Relaxed point defects in Bi7Ta3O18 (P1)

Each is one defect in a periodic cell, named by the atoms that it adds and removes. Nearby atoms may have rearranged, and its site needn't be the most stable one. Unless it was free, the lattice is the bulk crystal's, which may come from another functional.

One interstitial Mg atom (Bi28MgO72Ta12, charge +1, atomic moments summing to 0.7 μB), loosely relaxed in r2SCAN:
113
Lattice="-6.6454 -7.6149 0.0366 -6.665 7.6111 0.0318 1.1453 3.7917 -16.2097" pbc="T T T"
Bi -5.47 3.802 -16.161
Bi -2.312 1.871 -16.059
Bi -8.976 1.9 -15.973
Bi -8.97 5.696 -16.013
Bi -2.298 5.709 -16.002
O -4.447 -1.606 -15.263
O -4.444 1.582 -15.266
O -4.447 5.982 -15.255
O -7.285 -0.003 -15.202
O -7.266 7.616 -15.238
O -4.442 9.21 -15.248
O -7.864 3.816 -15.091
O -1.191 3.809 -15.148
O -2.358 1.582 -13.779
O -9.018 1.609 -13.661
O -9.022 6.021 -13.744
O -2.361 5.998 -13.721
O -10.665 3.796 -13.599
O -4.011 3.799 -13.635
Ta -4.35 1.941 -13.253
Ta -4.349 -1.96 -13.244
Ta -11.05 1.881 -13.177
Ta -4.384 5.717 -13.201
Bi -7.531 7.612 -13.189
Bi -7.5 0.004 -13.133
Bi -1.224 3.815 -13.06
O -6.278 9.866 -13.068
O -6.246 -2.28 -13.026
O -6.255 2.26 -13.048
Bi -7.872 3.787 -13.002
O -6.257 5.337 -13.033
O -4.81 7.606 -12.967
O -4.878 -0.008 -12.911
O -3.699 1.921 -11.458
O -3.699 -1.932 -11.45
O -10.456 2.146 -11.376
O -3.725 5.464 -11.432
Mg -4.599 -0.005 -10.925
O -9.681 0.003 -9.761
O -2.914 0 -9.785
Bi -6.349 -3.66 -9.631
O -1.41 2.331 -9.586
Bi -6.319 3.718 -9.602
O -8.126 -2.295 -9.461
O -5.306 -1.458 -9.503
O -5.295 1.442 -9.521
Ta -10.007 1.906 -9.509
O -8.13 2.29 -9.515
O -8.063 5.299 -9.536
Ta -3.385 5.725 -9.519
Bi -6.77 7.604 -9.51
Ta -3.236 -1.937 -9.378
Ta -3.242 1.945 -9.39
Bi -7.032 0.01 -9.177
O -10.464 3.831 -9.162
O -3.82 3.783 -9.209
O -5.335 5.978 -9.192
O -11.963 1.609 -9.017
O -6.301 -3.724 -7.536
O -3.247 -1.57 -7.487
O -3.27 1.59 -7.489
O -9.878 1.675 -7.459
O -6.312 3.645 -7.511
O -3.286 5.959 -7.49
O -6.943 7.629 -7.449
O -6.387 0.046 -7.045
Bi -8.676 3.767 -6.657
Bi -2.013 3.857 -6.698
Bi -11.947 1.947 -6.588
Bi -5.271 5.647 -6.351
Bi -8.771 -0.006 -6.26
Bi -2.11 0.006 -6.179
Bi -5.384 1.885 -6.163
Bi -5.365 -1.897 -6.132
O -10.688 3.694 -5.663
O -3.972 3.959 -5.644
O -7.798 -2.198 -5.369
O -10.994 -0.032 -5.429
O -4.251 -0.035 -5.254
O -7.794 2.232 -5.345
O -1.315 2.273 -5.318
O -8.032 5.38 -5.273
O -0.644 0.013 -3.88
O -5.643 5.39 -3.878
O -5.608 -2.246 -3.806
O -7.24 0.009 -3.849
O -5.61 2.235 -3.752
O -5.629 -5.392 -3.685
Bi -4.062 -3.867 -3.352
Ta -0.943 1.913 -3.39
Ta -7.59 -1.866 -3.331
Ta -7.587 1.882 -3.328
Bi -4.049 3.848 -3.318
Ta -7.616 5.715 -3.346
Bi -11.145 0.013 -3.242
O -9.484 -1.537 -3.123
Bi -4.413 0.015 -3.076
O -9.497 1.548 -3.139
O -2.848 1.57 -3.014
O -7.863 -3.78 -2.902
O -2.805 -1.519 -2.925
O -7.85 3.797 -2.893
O -7.079 -1.532 -1.482
O -7.122 1.54 -1.458
O -6.997 6.035 -1.488
O -7.143 -6.032 -1.427
O -4.413 -3.809 -1.055
O -4.392 3.854 -1.025
O -11.156 0.019 -0.606
O -4.51 0.002 -0.561
Bi -6.583 -3.826 -0.417
Bi -6.558 3.822 -0.41
Bi -13.268 0.003 0.028

One interstitial B atom (BBi28O72Ta12, charge +3), loosely relaxed in r2SCAN:
113
Lattice="-6.6454 -7.6149 0.0366 -6.665 7.6111 0.0318 1.1453 3.7917 -16.2097" pbc="T T T"
Bi -8.997 1.897 -16.104
Bi -12.137 3.746 -16.016
Bi -2.212 5.686 -16.019
Bi -2.257 1.901 -15.942
Bi -8.906 5.662 -15.932
O -4.426 -1.67 -15.274
O -7.209 0.047 -15.272
O -4.456 5.971 -15.271
O -4.458 9.209 -15.275
O -4.39 1.596 -15.239
O -7.316 7.641 -15.209
O -7.843 3.773 -15.141
O -1.186 3.871 -15.082
O -9.015 1.59 -13.692
O -3.999 3.792 -13.659
O -8.995 5.987 -13.683
O -2.352 6.02 -13.726
O -2.34 1.626 -13.639
O -10.662 3.787 -13.641
Ta -4.374 -1.914 -13.229
Bi -7.516 0.039 -13.213
Ta -11.017 1.888 -13.179
Ta -4.368 1.91 -13.156
Ta -4.383 5.695 -13.225
Bi -7.498 7.62 -13.14
O -6.258 9.881 -13.054
O -6.227 -2.279 -13.016
O -4.735 -0.01 -12.99
O -6.253 2.244 -13.048
Bi -7.904 3.776 -13.04
Bi -1.249 3.832 -12.989
O -6.254 5.326 -13.028
O -4.802 7.601 -12.988
O -3.717 -2.162 -11.416
O -10.383 2.128 -11.371
O -3.73 5.454 -11.423
O -3.846 2.143 -11.325
Bi -6.351 -3.811 -9.78
O -7.938 -2.27 -9.792
O -2.798 -0.007 -9.781
O -1.327 2.273 -9.784
O -9.386 -0.008 -9.71
O -7.941 2.225 -9.689
O -7.942 5.345 -9.714
Ta -3.166 -1.917 -9.607
Bi -6.739 0.036 -9.583
Bi -6.307 3.797 -9.636
Ta -3.203 5.712 -9.577
Bi -6.665 7.482 -9.609
Ta -9.853 1.905 -9.527
Ta -3.165 1.895 -9.512
O -5.168 -1.594 -9.126
O -11.835 1.526 -9.139
O -10.164 3.804 -9.077
O -5.169 5.972 -9.139
O -5.228 1.641 -8.994
O -3.5 3.809 -9.029
O -6.362 -3.836 -7.694
O -9.58 -1.661 -7.5
O -3.099 -1.601 -7.505
O -6.846 -0.141 -7.483
O -3.092 1.598 -7.481
O -9.791 1.652 -7.467
O -6.666 3.775 -7.535
O -7.02 7.552 -7.536
Bi -5.315 -1.805 -6.89
Bi -12.029 1.74 -6.827
Bi -5.287 1.86 -6.672
Bi -2.204 4.007 -6.712
Bi -8.627 3.752 -6.59
Bi -2.171 -0.071 -6.254
Bi -5.503 5.659 -6.177
Bi -8.858 -0.041 -6.143
O -4.236 3.762 -5.894
O -4.431 -0.039 -5.557
O -4.804 -4.141 -5.422
O -11.025 -0.027 -5.413
O -7.732 5.451 -5.382
O -7.792 2.261 -5.259
O -7.098 -4.805 -4.965
O -8.57 -2.165 -5.015
B -6.047 -3.904 -4.792
O -6.092 -2.754 -4.053
O -5.609 5.38 -3.876
O -7.342 -0.048 -3.745
O -0.475 0.086 -3.742
O -5.586 2.173 -3.552
O -2.825 1.558 -3.535
O -2.776 -1.498 -3.301
Bi -4.402 0.054 -3.323
Ta -7.503 1.854 -3.324
Bi -4.041 3.785 -3.327
Ta -7.563 5.751 -3.292
Ta -7.823 -1.916 -3.169
Bi -11.182 0.082 -3.076
O -9.531 1.637 -3.052
Ta -0.921 1.89 -3.079
Bi -10.501 3.643 -3.038
O -7.897 3.827 -2.913
O -5.606 -5.372 -2.813
O -8.103 -3.827 -2.611
O -9.559 -1.488 -2.496
O -6.839 -1.613 -1.504
O -7.107 6.053 -1.454
O -7.253 1.563 -1.39
O -1.047 1.431 -1.244
O -4.44 3.835 -1.157
O -4.175 -3.718 -0.95
O -11.232 0.014 -0.652
O -4.441 0.083 -0.742
Bi -6.577 3.762 -0.374
Bi -6.493 -3.758 -0.349
Bi -6.509 0.02 0.019

One interstitial B atom (BBi28O72Ta12, charge +1), loosely relaxed in r2SCAN:
113
Lattice="-6.6454 -7.6149 0.0366 -6.665 7.6111 0.0318 1.1453 3.7917 -16.2097" pbc="T T T"
Bi -5.515 3.718 -16.094
Bi -9.057 1.89 -15.928
Bi -2.4 1.901 -15.896
Bi -9.046 5.652 -15.905
Bi -2.368 5.701 -15.938
O -4.558 -1.658 -15.245
O -4.575 1.624 -15.22
O -4.545 5.971 -15.235
O -7.36 7.655 -15.173
O -4.534 9.19 -15.233
O -7.36 -0.012 -15.144
O -7.956 3.822 -15.024
O -1.291 3.826 -15.047
O -4.196 3.772 -13.666
O -9.132 6.009 -13.694
O -2.464 5.988 -13.681
O -9.125 1.612 -13.639
O -2.504 1.585 -13.647
O -10.832 3.795 -13.649
Ta -4.48 -1.93 -13.164
Ta -11.178 1.896 -13.163
Ta -4.512 5.683 -13.205
Bi -7.593 0.011 -13.054
Ta -4.516 1.889 -13.139
Bi -7.622 7.615 -13.119
O -4.93 -0.022 -13.008
O -6.407 2.239 -12.974
Bi -1.349 3.837 -12.952
O -6.388 5.343 -12.954
O -6.413 9.846 -13.014
O -6.355 -2.282 -12.901
Bi -8.026 3.782 -12.925
O -4.906 7.594 -12.94
O -3.799 5.348 -11.458
O -3.714 -2.15 -11.439
O -10.554 2.202 -11.398
O -3.918 2.098 -11.345
O -9.633 -0.038 -9.933
O -2.859 -0.011 -9.831
O -8.051 2.274 -9.785
Bi -6.251 -3.722 -9.652
O -8.05 -2.334 -9.67
O -1.413 2.318 -9.698
Ta -9.898 1.889 -9.593
Bi -6.255 3.788 -9.647
Ta -3.284 5.676 -9.613
Bi -6.739 7.488 -9.581
Ta -3.326 -1.867 -9.516
Ta -3.22 1.891 -9.521
O -8.035 5.301 -9.488
Bi -6.882 -0.007 -9.429
O -5.261 -1.656 -9.202
O -5.274 5.94 -9.207
O -11.925 1.549 -9.093
O -10.319 3.797 -9.146
O -3.731 3.773 -9.144
O -5.286 1.587 -8.916
O -9.799 1.585 -7.614
O -3.164 5.936 -7.578
O -6.243 -3.806 -7.547
O -3.101 -1.588 -7.482
O -3.062 1.543 -7.498
O -6.395 3.73 -7.538
O -6.813 7.634 -7.495
O -6.144 -0.197 -6.931
Bi -8.552 4.024 -6.95
Bi -11.935 1.723 -6.816
Bi -8.511 -0.086 -6.69
Bi -5.124 1.739 -6.652
Bi -1.87 3.79 -6.69
Bi -5.118 5.583 -6.379
Bi -5.253 -1.92 -6.153
Bi -1.986 -0.016 -6.17
O -3.837 3.932 -5.617
O -11.041 -0.057 -5.513
O -7.591 -2.236 -5.4
O -10.232 3.133 -5.39
O -4.101 -0.055 -5.285
O -1.127 2.247 -5.313
O -7.986 2.304 -5.333
O -7.896 5.376 -5.33
B -9.283 2.315 -4.852
O -5.553 5.465 -3.875
O -7.103 0.035 -3.806
O -0.52 0.026 -3.808
O -5.538 -2.19 -3.704
O -5.55 2.302 -3.652
O -9.426 1.654 -3.626
O -5.602 -5.309 -3.389
Ta -7.57 -1.847 -3.359
Bi -11.201 -0.084 -3.372
Ta -0.874 1.923 -3.357
Ta -7.551 5.675 -3.353
O -9.446 -1.491 -3.253
Bi -3.923 3.838 -3.304
Ta -7.326 1.859 -3.249
Bi -4.124 -3.724 -3.073
Bi -4.323 0.037 -3.134
O -2.832 1.651 -3.119
O -2.735 -1.499 -3.004
O -7.891 -3.75 -2.949
O -7.791 3.794 -2.909
O -7.157 -1.548 -1.478
O -6.978 6 -1.501
O -7.335 1.506 -1.411
O -7.335 -6.025 -1.348
O -4.455 3.86 -1.006
O -4.482 -3.74 -0.92
O -11.231 0.007 -0.58
O -4.587 0.009 -0.558
Bi -6.619 3.861 -0.36
Bi -6.694 -3.836 -0.322
Bi -0.019 0.019 -0.014

One interstitial B atom (BBi28O72Ta12, charge +2, atomic moments summing to 0.6 μB), loosely relaxed in r2SCAN:
113
Lattice="-6.6454 -7.6149 0.0366 -6.665 7.6111 0.0318 1.1453 3.7917 -16.2097" pbc="T T T"
Bi -5.518 3.785 -16.125
Bi -9.042 1.894 -15.957
Bi -2.375 1.923 -15.946
Bi -2.37 5.649 -15.936
Bi -9.033 5.681 -15.938
O -4.492 -1.627 -15.204
O -7.361 -0.052 -15.174
O -4.493 1.597 -15.194
O -4.503 5.98 -15.195
O -7.368 7.615 -15.166
O -4.507 9.202 -15.21
O -7.952 3.796 -15.068
O -1.328 3.796 -15.02
O -9.068 1.606 -13.65
O -2.42 1.609 -13.628
O -10.729 3.788 -13.559
O -4.083 3.792 -13.575
O -9.074 5.974 -13.646
O -2.426 5.975 -13.64
Ta -4.454 -1.929 -13.164
Ta -4.461 5.693 -13.152
Bi -7.592 -0.008 -13.114
Ta -11.115 1.894 -13.142
Ta -4.454 1.889 -13.148
Bi -7.601 7.596 -13.105
O -6.327 2.255 -12.984
Bi -7.998 3.783 -12.962
O -6.326 5.318 -12.967
O -6.33 9.875 -12.959
O -6.312 -2.299 -12.946
O -4.846 -0.019 -12.924
Bi -1.34 3.788 -12.929
O -4.859 7.599 -12.93
O -3.773 -2.137 -11.361
O -10.429 2.096 -11.331
O -3.819 2.12 -11.335
O -3.804 5.484 -11.338
O -2.771 -0.007 -9.793
Bi -6.24 -3.805 -9.694
O -7.924 -2.301 -9.664
O -9.372 -0.011 -9.728
O -7.922 2.282 -9.693
O -1.283 2.271 -9.709
Bi -6.249 3.814 -9.688
Bi -6.639 -0.005 -9.569
O -7.94 5.327 -9.644
Ta -3.146 -1.907 -9.545
Ta -9.789 1.898 -9.526
Ta -3.145 1.897 -9.536
Ta -3.152 5.705 -9.537
Bi -6.651 7.605 -9.513
O -5.189 -1.652 -9.054
O -10.195 3.793 -9.082
O -3.538 3.802 -9.098
O -11.796 1.57 -8.986
O -5.188 1.619 -9.033
O -5.162 6.009 -9.013
O -6.272 -3.857 -7.591
O -6.289 3.804 -7.587
O -3.111 -1.59 -7.506
O -6.858 0.018 -7.5
O -9.689 1.622 -7.459
O -3.101 1.583 -7.502
O -9.702 -1.625 -7.448
O -6.936 7.645 -7.448
Bi -5.216 -1.957 -6.691
Bi -11.81 1.9 -6.658
Bi -5.249 1.933 -6.722
Bi -2.028 3.799 -6.667
Bi -8.678 3.804 -6.634
Bi -5.144 5.692 -6.639
Bi -8.681 -0.001 -6.156
Bi -2.115 -0.002 -6.17
O -4.087 3.822 -5.869
O -10.75 3.796 -5.843
O -10.875 -0.04 -5.391
O -4.381 -0.04 -5.44
O -7.973 -2.272 -5.212
O -7.96 2.27 -5.215
O -1.552 2.239 -5.134
O -8.217 5.367 -5.096
O -5.565 -5.266 -3.893
O -5.587 5.247 -3.913
O -7.252 -0.008 -3.764
O -7.141 7.605 -3.831
O -5.661 -2.207 -3.698
O -5.66 2.183 -3.678
Ta -7.338 -5.68 -3.374
Bi -4.966 -0.013 -3.381
Ta -7.354 5.661 -3.375
Bi -4.079 -3.73 -3.34
Ta -7.669 -1.967 -3.278
Ta -7.666 1.949 -3.277
Bi -4.089 3.721 -3.338
Bi -11.064 -0.008 -3.196
O -9.554 -1.608 -2.997
O -9.551 1.58 -3.018
O -7.843 -3.855 -2.799
O -7.85 3.838 -2.796
O -2.636 -1.222 -2.616
O -2.641 1.196 -2.641
B -2.419 -0.006 -2.123
O -6.795 -5.994 -1.519
O -6.8 5.988 -1.528
O -7.177 -1.556 -1.415
O -7.191 1.544 -1.408
O -4.481 -3.773 -1.163
O -4.497 3.804 -1.166
O -11.193 -0.007 -0.573
O -4.591 -0.009 -0.605
Bi -6.6 -3.806 -0.346
Bi -6.617 3.789 -0.349
Bi -0.015 0 -0.08

One interstitial Li atom (Bi28LiO72Ta12, charge +1), loosely relaxed in r2SCAN:
113
Lattice="-6.6454 -7.6149 0.0366 -6.665 7.6111 0.0318 1.1453 3.7917 -16.2097" pbc="T T T"
Bi -9.024 1.871 -15.968
Bi -2.369 1.878 -16.013
Bi -8.982 5.671 -15.988
Bi -2.34 5.681 -16.004
O -4.46 -1.651 -15.248
O -7.296 -0.015 -15.203
O -4.455 1.585 -15.228
O -4.472 5.956 -15.247
O -7.299 7.607 -15.243
O -4.463 9.194 -15.231
O -7.89 3.8 -15.087
O -1.245 3.807 -15.114
O -2.364 1.597 -13.695
O -9.012 5.977 -13.716
O -2.391 6.01 -13.718
O -9.042 1.57 -13.649
O -10.661 3.768 -13.571
O -4.007 3.792 -13.59
Ta -4.394 -1.975 -13.218
Ta -4.425 1.928 -13.236
Bi -7.497 7.593 -13.185
Bi -7.546 -0.016 -13.144
Ta -11.06 1.87 -13.147
Ta -4.385 5.697 -13.149
O -6.26 -2.307 -12.993
O -4.759 -0.024 -12.958
O -6.292 2.252 -13.047
Bi -7.937 3.82 -12.993
Bi -1.278 3.763 -13.021
O -6.272 5.316 -12.993
O -4.857 7.59 -12.97
O -6.295 9.86 -13.043
O -3.687 -1.997 -11.423
Li -3.814 -0.025 -11.352
O -3.82 1.958 -11.368
O -3.723 5.498 -11.391
O -10.47 2.087 -11.333
O -9.448 0.006 -9.756
O -2.843 0.005 -9.792
O -1.345 2.326 -9.696
Bi -6.271 -3.707 -9.629
O -7.981 -2.272 -9.587
O -8.01 2.331 -9.648
Bi -6.274 3.88 -9.632
O -7.982 5.336 -9.606
Bi -6.723 -0.012 -9.481
Ta -9.845 1.892 -9.492
Ta -3.174 1.944 -9.468
Ta -3.234 5.752 -9.455
Bi -6.683 7.593 -9.51
Ta -3.208 -1.916 -9.397
O -5.221 -1.592 -9.222
O -5.233 6.002 -9.173
O -10.309 3.807 -9.108
O -3.648 3.815 -9.144
O -11.859 1.565 -8.97
O -5.217 1.574 -8.994
O -6.344 -3.846 -7.538
O -9.734 -1.58 -7.461
O -3.064 -1.572 -7.494
O -9.751 1.6 -7.459
O -3.083 1.596 -7.496
O -6.363 3.755 -7.539
O -6.921 0.07 -7.404
O -6.929 7.688 -7.432
Bi -11.972 1.835 -6.664
Bi -5.348 1.829 -6.673
Bi -8.659 3.776 -6.651
Bi -2.008 3.809 -6.688
Bi -8.807 -0.022 -6.153
Bi -2.117 -0.01 -6.181
Bi -5.391 5.573 -6.19
Bi -5.392 -2.038 -6.144
O -10.717 3.789 -5.673
O -4.067 3.79 -5.719
O -7.753 -2.234 -5.354
O -11.054 -0.048 -5.413
O -4.379 -0.045 -5.438
O -7.77 5.379 -5.362
O -7.732 2.275 -5.321
O -1.134 2.285 -5.335
O -5.577 -2.279 -3.869
O -5.583 5.342 -3.881
O -7.149 0 -3.795
O -0.509 0.005 -3.835
O -5.567 -5.407 -3.567
O -5.571 2.206 -3.548
Ta -7.538 1.884 -3.366
Ta -0.886 1.892 -3.401
Bi -4.016 -3.867 -3.333
Ta -7.57 -1.895 -3.319
Bi -4.025 3.751 -3.341
Ta -7.579 5.709 -3.338
O -9.428 -1.513 -3.192
O -2.772 -1.519 -3.212
Bi -11.127 0.037 -3.221
Bi -4.456 0.042 -3.237
O -9.469 1.532 -3.237
O -2.813 1.535 -3.21
O -7.82 -3.803 -2.874
O -7.839 3.805 -2.899
O -7.05 -1.574 -1.473
O -7.048 6.033 -1.487
O -7.227 -6.042 -1.391
O -7.277 1.561 -1.396
O -4.42 -3.782 -1.051
O -4.402 3.837 -1.059
O -11.188 -0.001 -0.593
O -4.535 0.005 -0.629
Bi -6.596 -3.854 -0.419
Bi -6.574 3.772 -0.417
Bi -13.293 -0.003 0.046
Bi -6.641 0.021 0.021

One interstitial Li atom (Bi28LiO72Ta12, charge -1), loosely relaxed in r2SCAN:
113
Lattice="-6.6454 -7.6149 0.0366 -6.665 7.6111 0.0318 1.1453 3.7917 -16.2097" pbc="T T T"
Bi -2.387 1.809 -16.133
Bi -12.135 3.772 -16.137
Bi -8.988 5.718 -16.085
Bi -9.011 1.849 -15.996
Bi -2.326 5.703 -16.028
O -7.879 7.618 -15.988
O -4.467 -1.622 -15.232
O -4.477 1.522 -15.226
O -1.151 3.811 -15.198
O -7.291 -0.006 -15.145
O -7.781 3.805 -15.147
O -4.412 5.928 -15.149
O -4.4 9.209 -15.144
O -2.237 1.609 -13.832
O -8.884 5.958 -13.815
O -2.288 5.974 -13.678
O -8.942 1.599 -13.582
O -10.506 3.782 -13.557
O -3.867 3.764 -13.602
Ta -4.346 1.9 -13.272
Bi -7.233 7.574 -13.299
Ta -4.313 -1.966 -13.226
Bi -7.515 -0.023 -13.11
Ta -10.936 1.879 -13.078
Bi -1.249 3.684 -13.112
Bi -7.895 3.873 -13.059
Ta -4.257 5.667 -13.08
O -6.14 -2.318 -12.958
O -6.173 2.248 -13.003
O -6.151 9.893 -12.999
O -4.551 -0.027 -12.912
O -6.12 5.273 -12.888
O -4.542 7.584 -12.785
Li -3.064 -0.029 -11.6
O -3.531 -2.015 -11.425
O -3.631 1.984 -11.399
O -10.397 2.198 -11.265
O -3.566 5.358 -11.348
O -9.447 -0.002 -9.752
O -2.78 0.005 -9.746
Bi -6.292 -3.747 -9.614
O -7.982 2.304 -9.568
O -1.327 2.323 -9.603
Bi -6.292 3.895 -9.621
O -7.952 5.352 -9.561
O -7.945 -2.255 -9.513
Bi -6.695 -0.039 -9.495
Ta -3.181 1.938 -9.499
Bi -6.735 7.575 -9.542
Ta -3.217 -1.924 -9.421
Ta -9.825 1.888 -9.444
Ta -3.225 5.739 -9.427
O -5.213 6.005 -9.258
O -5.194 -1.611 -9.224
O -3.626 3.802 -9.082
O -5.179 1.547 -9.012
O -11.851 1.565 -8.966
O -10.265 3.808 -9.043
O -6.357 -3.865 -7.522
O -3.055 -1.584 -7.488
O -3.098 1.594 -7.465
O -6.339 3.774 -7.53
O -9.76 -1.586 -7.434
O -6.918 0.06 -7.421
O -9.765 1.579 -7.421
O -6.918 7.662 -7.411
Bi -12 1.794 -6.663
Bi -5.295 1.804 -6.697
Bi -2.045 3.789 -6.67
Bi -8.676 3.779 -6.623
Bi -5.409 -2.046 -6.159
Bi -2.127 -0.041 -6.174
Bi -8.808 -0.029 -6.128
Bi -5.415 5.554 -6.126
O -10.737 3.805 -5.708
O -4.08 3.781 -5.68
O -4.408 -0.041 -5.479
O -11.035 -0.073 -5.409
O -7.793 -2.239 -5.332
O -1.172 2.269 -5.318
O -7.799 5.363 -5.316
O -7.855 2.267 -5.23
O -5.614 -2.299 -3.888
O -0.548 -0.016 -3.8
O -5.621 5.329 -3.819
O -7.202 -0.001 -3.745
O -5.599 -5.42 -3.616
O -5.618 2.188 -3.482
Ta -0.898 1.876 -3.392
Bi -4.056 -3.877 -3.344
Ta -7.589 -1.906 -3.308
Ta -7.586 1.891 -3.294
Bi -4.072 3.739 -3.257
Ta -7.62 5.692 -3.267
O -2.814 -1.537 -3.171
Bi -11.142 0.012 -3.176
Bi -4.486 0.056 -3.215
O -2.842 1.541 -3.177
O -9.456 -1.543 -3.138
O -9.512 1.514 -3.091
O -7.846 -3.817 -2.853
O -7.878 3.799 -2.872
O -7.046 -1.576 -1.469
O -7.207 -6.076 -1.396
O -7.166 6.007 -1.404
O -7.357 1.591 -1.303
O -4.62 -3.781 -1.186
O -4.428 3.839 -1.004
O -4.593 0.237 -0.806
O -11.232 -0.2 -0.723
Bi -6.678 -3.858 -0.418
Bi -6.704 3.763 -0.133
Bi -6.621 0.038 0.03

One interstitial Li atom (Bi28LiO72Ta12, atomic moments summing to 0.7 μB), loosely relaxed in r2SCAN:
113
Lattice="-6.6454 -7.6149 0.0366 -6.665 7.6111 0.0318 1.1453 3.7917 -16.2097" pbc="T T T"
Bi -2.301 1.807 -16.06
Bi -9.008 1.865 -15.982
Bi -8.922 5.7 -16.025
Bi -2.318 5.677 -16.021
O -7.564 7.63 -15.564
O -4.439 -1.647 -15.241
O -7.254 -0.009 -15.179
O -4.44 1.549 -15.231
O -1.163 3.818 -15.158
O -4.462 5.973 -15.199
O -4.442 9.17 -15.192
O -7.805 3.791 -15.111
O -2.287 1.62 -13.765
O -8.936 5.944 -13.754
O -2.321 5.979 -13.714
O -8.977 1.586 -13.635
O -10.576 3.769 -13.574
O -3.928 3.776 -13.615
Ta -4.369 1.914 -13.259
Ta -4.337 -1.98 -13.216
Bi -7.427 7.587 -13.214
Bi -7.513 -0.021 -13.135
Ta -10.993 1.864 -13.123
Bi -1.242 3.748 -13.068
Ta -4.316 5.682 -13.122
O -6.19 -2.307 -12.978
O -4.631 -0.03 -12.952
O -6.219 2.237 -13.027
Bi -7.892 3.822 -13.02
O -6.211 9.874 -13.021
O -6.177 5.278 -12.919
O -4.642 7.583 -12.854
Li -3.331 -0.027 -11.51
O -3.605 -2.002 -11.414
O -3.702 1.96 -11.385
O -3.618 5.414 -11.378
O -10.417 2.149 -11.307
O -9.447 -0.002 -9.754
O -2.822 0.001 -9.724
Bi -6.294 -3.735 -9.61
O -8 2.313 -9.598
O -1.342 2.317 -9.608
Bi -6.3 3.888 -9.62
O -7.976 5.347 -9.553
O -7.966 -2.269 -9.537
Bi -6.704 -0.035 -9.485
Ta -9.84 1.884 -9.477
Ta -3.19 1.939 -9.475
Bi -6.728 7.58 -9.52
Ta -3.229 -1.923 -9.392
Ta -3.237 5.741 -9.45
O -5.217 -1.618 -9.202
O -5.225 6.004 -9.23
O -10.29 3.801 -9.069
O -3.644 3.806 -9.111
O -11.854 1.555 -8.971
O -5.203 1.562 -8.999
O -6.338 -3.863 -7.519
O -3.078 -1.591 -7.47
O -3.106 1.597 -7.464
O -6.352 3.76 -7.529
O -9.759 -1.586 -7.448
O -6.92 0.055 -7.415
O -9.763 1.585 -7.438
O -6.93 7.675 -7.422
Bi -11.975 1.808 -6.669
Bi -5.316 1.816 -6.683
Bi -2.018 3.793 -6.682
Bi -8.674 3.774 -6.647
Bi -8.806 -0.042 -6.15
Bi -2.128 -0.023 -6.171
Bi -5.398 5.561 -6.161
Bi -5.396 -2.044 -6.143
O -10.724 3.789 -5.679
O -4.078 3.78 -5.722
O -11.035 -0.067 -5.399
O -4.385 -0.05 -5.44
O -7.783 -2.241 -5.333
O -7.801 2.284 -5.264
O -1.169 2.275 -5.308
O -7.791 5.36 -5.332
O -5.595 -2.298 -3.867
O -5.595 5.327 -3.862
O -7.178 -0.005 -3.774
O -0.528 -0.007 -3.819
O -5.583 -5.411 -3.557
O -5.589 2.197 -3.513
Ta -0.889 1.88 -3.378
Bi -4.024 -3.883 -3.332
Ta -7.574 -1.911 -3.301
Ta -7.551 1.875 -3.344
Bi -4.022 3.737 -3.32
Ta -7.59 5.699 -3.317
O -2.783 -1.531 -3.175
Bi -11.122 0.017 -3.187
Bi -4.463 0.038 -3.208
O -2.828 1.53 -3.167
O -9.438 -1.528 -3.136
O -9.488 1.527 -3.149
O -7.844 -3.813 -2.86
O -7.839 3.799 -2.852
O -7.025 -1.572 -1.471
O -7.063 6.016 -1.462
O -7.225 -6.072 -1.38
O -7.297 1.572 -1.355
O -4.438 -3.798 -1.08
O -4.386 3.844 -1.073
O -4.538 0.124 -0.707
O -11.176 -0.086 -0.64
Bi -6.587 -3.858 -0.395
Bi -6.598 3.762 -0.412
Bi -6.599 0.03 0.031
Bi -13.259 -0.015 0.066
